Relaxed surfaces of CsLiF2 (I4/mcm)

Miller indices refer to the conventional cell with roughly a = 6.3 Å, c = 8.1 Å. A slab's termination, or an adsorbate's site, needn't be the most stable one. Unless it was free, the lattice is the bulk crystal's, which may come from another functional.

A (101) slab (12 Cs, 24 F and 12 Li atoms), relaxed in r2SCAN with the first 22 atoms held:
48
Lattice="5.9901 0 0 0.3872 10.5893 0 0 0 31.1824" pbc="T T F"
F 1.982 0.961 13.124
F 5.17 6.256 13.124
Cs 4.977 0.61 13.364
Cs 2.175 5.905 13.364
F 3.886 3.422 13.604
F 1.085 8.716 13.604
Li 5.17 4.101 14.598
Li 2.369 9.396 14.598
F 0.464 4.781 15.591
F 3.653 10.075 15.591
Cs 2.175 2.298 15.831
Cs 5.364 7.592 15.831
F 5.17 1.947 16.071
F 2.369 7.241 16.071
Li 5.17 0.494 17.065
Li 2.369 5.788 17.065
F 2.369 4.336 18.058
F 5.558 9.63 18.058
Cs 5.364 3.985 18.298
Cs 2.562 9.279 18.298
F 1.085 1.501 18.538
F 4.273 6.796 18.538
Cs 1.517 2.618 8.136
F 4.395 2.659 8.574
F 0.602 5.395 8.749
Cs 4.867 7.713 8.757
F 3.958 10.464 8.882
Li 4.706 1.129 9.397
Li 1.757 5.312 10.031
F 2.8 6.625 10.491
F 0.173 1.397 10.615
Cs 4.758 4.264 10.889
Cs 2.228 9.473 10.885
F 1.783 3.778 11.051
F 5.175 8.896 11.358
Li 1.509 2.101 11.736
Li 5.721 7.86 12.616
Li 2.004 2.66 19.62
Li 5.042 7.315 20.229
F 3.658 2.871 20.535
Cs 5.23 0.367 20.579
Cs 2.247 5.579 20.713
F 0.739 8.189 20.787
F 0.694 3.062 20.895
F 5.137 5.588 21.1
F 3.798 8.543 21.079
Li 5.099 3.813 21.218
Li 2.191 8.567 21.573

A (101) slab (6 Cs, 12 F and 6 Li atoms), relaxed in r2SCAN with the first 11 atoms held:
24
Lattice="5.9901 0 0 2.8014 5.2947 0 0 0 30.9424" pbc="T T F"
F 6.067 2.201 12.884
Cs 7.778 4.684 13.124
F 4.783 5.035 13.364
Li 1.982 1.193 14.358
F 1.982 2.646 15.351
Cs 4.977 2.997 15.591
F 3.886 0.186 15.831
Li 7.972 4.801 16.825
F 3.266 4.121 17.818
Cs 2.175 1.31 18.058
F 5.17 1.661 18.298
Cs 5.033 2.482 8.297
F 1.994 2.872 8.564
Li 2.431 4.075 9.762
F 4.851 0.314 10.031
Cs 1.926 1.098 10.835
F 3.819 3.558 10.888
Li 4.852 3.417 12.44
Li 5.297 2.511 20.053
F 5.354 4.428 20.31
F 0.946 1.744 20.681
Cs 8.31 4.433 20.712
F 3.85 1.787 20.912
Li 2.426 0.784 21.043

A (213) slab (12 Cs, 24 F and 12 Li atoms), relaxed in r2SCAN with the first 20 atoms held:
48
Lattice="5.9901 0 0 -2.8014 13.4476 0 0 0 28.6296" pbc="T T F"
F 3.886 8.449 12.075
Li -0.82 12.978 12.278
F 3.266 4.059 12.48
F -0.82 11.262 12.669
Cs 2.175 10.847 12.763
Li -0.82 8.717 13.249
Cs 2.175 6.586 13.735
F -0.82 6.172 13.829
F 1.085 13.374 14.018
Li -0.82 4.456 14.22
F 0.464 8.984 14.423
F 5.17 2.739 14.612
Cs 2.175 2.325 14.706
Li 5.17 0.194 15.192
Cs -0.626 11.511 15.677
F 2.369 11.097 15.772
F 1.085 4.852 15.961
Li 2.369 9.381 16.163
F 0.464 0.462 16.365
F 2.369 7.665 16.554
Cs 1.598 1.145 9.094
F 0.652 12.412 9.114
Li 2.089 11.566 9.609
F 2.106 9.68 9.936
Cs -0.872 10.223 9.909
F 0.784 3.678 10.301
F -2.572 12.441 10.366
F 2.137 6.381 10.708
Li 2.585 8.133 10.787
Cs -0.888 5.831 10.953
Li 2.098 4.477 11.168
F 1.905 1.169 11.816
Cs 4.885 1.665 11.941
Cs -0.592 7.161 16.613
F 3.497 0.4 16.874
Li 1.933 1.074 17.326
Cs 5.017 2.978 17.651
F 3.744 9.763 17.738
F 1.974 2.748 17.805
Li 1.858 4.661 17.753
F 0.588 10.001 18.219
Cs 2.347 12.089 18.429
F 3.524 5.33 18.463
Li -0.913 9.314 18.776
F 0.484 5.299 18.852
Li -1.056 5.98 19.363
Cs 2.075 7.735 19.395
F -0.976 7.764 19.697

A (301) slab (24 Cs, 48 F and 24 Li atoms), relaxed in r2SCAN with the first 34 atoms held:
96
Lattice="12.3614 0 0 3.0904 12.672 0 0 0 28.3682" pbc="T T F"
Cs 3.09 9.178 12.186
Cs 9.271 9.178 12.186
F 4.335 2.769 12.478
F 10.516 2.769 12.478
Li 6.181 11.165 12.686
Li 12.361 11.165 12.686
F 4.936 6.888 12.894
F 11.117 6.888 12.894
Cs 6.181 0.479 13.185
Cs 12.361 0.479 13.185
F 1.846 6.742 13.477
F 8.026 6.742 13.477
Li 3.09 2.465 13.685
Li 9.271 2.465 13.685
F 7.425 10.861 13.893
F 13.606 10.861 13.893
Cs 6.181 4.452 14.184
Cs 12.361 4.452 14.184
F 4.335 10.715 14.476
F 10.516 10.715 14.476
Li 3.09 6.438 14.684
Li 9.271 6.438 14.684
F 1.846 2.162 14.892
F 8.026 2.162 14.892
Cs 6.181 8.425 15.183
Cs 12.361 8.425 15.183
F 4.936 2.015 15.475
F 11.117 2.015 15.475
Li 3.09 10.411 15.683
Li 9.271 10.411 15.683
F 4.335 6.135 15.891
F 10.516 6.135 15.891
Cs 6.181 12.397 16.182
Cs 12.361 12.397 16.182
Cs 11.089 5.385 7.775
F 3.641 11.295 8.621
F 8.685 6.114 8.74
Cs 5.328 9.171 8.739
F 10.936 11.949 8.652
Cs 13.196 10.34 8.807
F 2.862 7.66 9.306
F 11.541 3.387 9.486
F 5.44 3.053 9.654
Li 7.304 6.387 9.78
Cs 3.493 1.18 10.026
Cs 9.409 1.37 10.044
Li 13.716 7.176 10.021
Li 9.97 11.755 10.098
Li 3.562 11.816 10.266
F 12.988 5.64 10.703
F 6.973 7.908 10.699
Li 12.701 3.74 10.8
F 8.292 11.676 10.757
Cs 3.656 5.091 10.921
Li 6.449 3.439 11.024
F 12.904 8.381 11.032
F 14.287 11.818 10.982
F 6.678 5.278 11.096
Cs 9.612 5.104 11.332
F 4.98 11.538 11.41
F 11.163 11.608 11.494
F 1.509 2.884 11.861
F 7.76 2.757 12.08
Li 6.581 6.837 12.15
Li 12.737 6.945 12.174
Li 6.574 1.916 16.079
Li 12.799 1.947 16.118
F 1.464 5.825 16.542
F 7.603 5.985 16.642
F 14.328 9.834 16.821
F 8.227 9.778 16.923
F 6.542 0.372 17.107
Cs 3.526 3.714 17.144
F 6.7 3.206 17.465
Cs 9.693 3.624 17.496
F 5.232 9.939 17.519
F 1.007 1.564 17.728
Li 6.463 5.057 17.693
F 11.654 9.768 17.934
Li 12.997 5.331 18.113
Li 6.904 9.908 18.162
Li 7.106 1.65 18.28
Cs 9.695 7.473 18.287
Cs 3.508 7.602 18.345
Li 13.403 9.851 18.389
F 11.396 5.419 18.799
F 8.58 1.14 18.975
F 5.268 5.308 19.015
Li 1.354 2.491 19.245
F 1.675 4.275 19.187
Cs 9.993 11.383 19.54
F 14.532 9.799 19.723
F 7.252 10.616 19.691
Cs 4.465 11.615 19.925
F 2.42 1.702 20.39
Cs 3.773 4.01 21.062
